Relaxed point defects in Ti3AlC2 (P63/mmc)

Each is one defect in a periodic cell, named by the atoms that it adds and removes. Nearby atoms may have rearranged, and its site needn't be the most stable one. Unless it was free, the lattice is the bulk crystal's, which may come from another functional.

One Al vacancy (Al17C36Ti54), relaxed in r2SCAN:
107
Lattice="-9.2073 0 0 4.6037 -7.9738 0 0 0 18.6314" pbc="T T T"
Ti -1.533 -7.97 0.006
Ti 1.533 -7.97 0.006
Ti -3.065 -5.317 0.006
Ti 0 -5.316 0.008
Ti 3.065 -5.317 0.006
Ti -4.604 -2.658 -0.001
Ti -1.532 -2.661 0.006
Ti 1.532 -2.661 0.006
Ti 0 0 0.024
C -3.074 -7.09 1.33
C 0 -7.086 1.296
C 3.074 -7.09 1.33
C -4.604 -4.435 1.296
C -1.533 -4.431 1.296
C 1.533 -4.431 1.296
C -6.143 -1.769 1.296
C -3.065 -1.769 1.296
C 0 -1.767 1.33
Ti -4.604 -6.163 2.374
Ti -1.529 -6.199 2.381
Ti 1.529 -6.199 2.381
Ti 0 -3.55 2.381
Ti -6.142 -3.546 2.367
Ti -3.065 -3.546 2.367
Ti -7.639 -0.906 2.374
Ti -4.604 -0.881 2.367
Ti -1.568 -0.906 2.374
Al -6.16 -5.255 4.658
Al -3.047 -5.255 4.658
Al 0 -5.316 4.658
Al -7.631 -2.707 4.658
Al -4.604 -2.658 4.658
Al -1.576 -2.707 4.658
Al -6.075 -0.011 4.658
Al -3.132 -0.011 4.658
Ti -4.604 -6.163 6.942
Ti -1.529 -6.199 6.935
Ti 1.529 -6.199 6.935
Ti 0 -3.55 6.935
Ti -6.142 -3.546 6.949
Ti -3.065 -3.546 6.949
Ti -7.639 -0.906 6.942
Ti -4.604 -0.881 6.949
Ti -1.568 -0.906 6.942
C -3.074 -7.09 7.985
C 0 -7.086 8.02
C 3.074 -7.09 7.985
C -4.604 -4.435 8.02
C -1.533 -4.431 8.02
C 1.533 -4.431 8.02
C -6.143 -1.769 8.02
C -3.065 -1.769 8.02
C 0 -1.767 7.985
Ti -1.533 -7.97 9.31
Ti 1.533 -7.97 9.31
Ti -3.065 -5.317 9.31
Ti 0 -5.316 9.308
Ti 3.065 -5.317 9.31
Ti -4.604 -2.658 9.316
Ti -1.532 -2.661 9.31
Ti 1.532 -2.661 9.31
Ti 0 0 9.292
C -4.604 -6.204 10.597
C -1.536 -6.202 10.602
C 1.536 -6.202 10.602
C -6.139 -3.544 10.602
C -3.068 -3.544 10.602
C 0 -3.543 10.602
C -7.674 -0.885 10.597
C -4.604 -0.885 10.602
C -1.533 -0.885 10.597
Ti -3.071 -7.089 11.672
Ti 0 -7.087 11.678
Ti 3.071 -7.089 11.672
Ti -4.604 -4.431 11.676
Ti -1.534 -4.43 11.678
Ti 1.534 -4.43 11.678
Ti -6.139 -1.771 11.676
Ti -3.068 -1.771 11.676
Ti 0 -1.77 11.672
Al -6.137 -5.315 13.974
Al -3.07 -5.315 13.974
Al 0 -5.316 13.974
Al -7.672 -2.657 13.974
Al -4.604 -2.658 13.974
Al -1.536 -2.657 13.974
Al -6.138 -0.001 13.974
Al -3.069 -0.001 13.974
Al 0 0 13.974
Ti -3.071 -7.089 16.275
Ti 0 -7.087 16.269
Ti 3.071 -7.089 16.275
Ti -4.604 -4.431 16.271
Ti -1.534 -4.43 16.269
Ti 1.534 -4.43 16.269
Ti -6.139 -1.771 16.271
Ti -3.068 -1.771 16.271
Ti 0 -1.77 16.275
C -4.604 -6.204 17.35
C -1.536 -6.202 17.345
C 1.536 -6.202 17.345
C -6.139 -3.544 17.345
C -3.068 -3.544 17.345
C 0 -3.543 17.345
C -7.674 -0.885 17.35
C -4.604 -0.885 17.345
C -1.533 -0.885 17.35
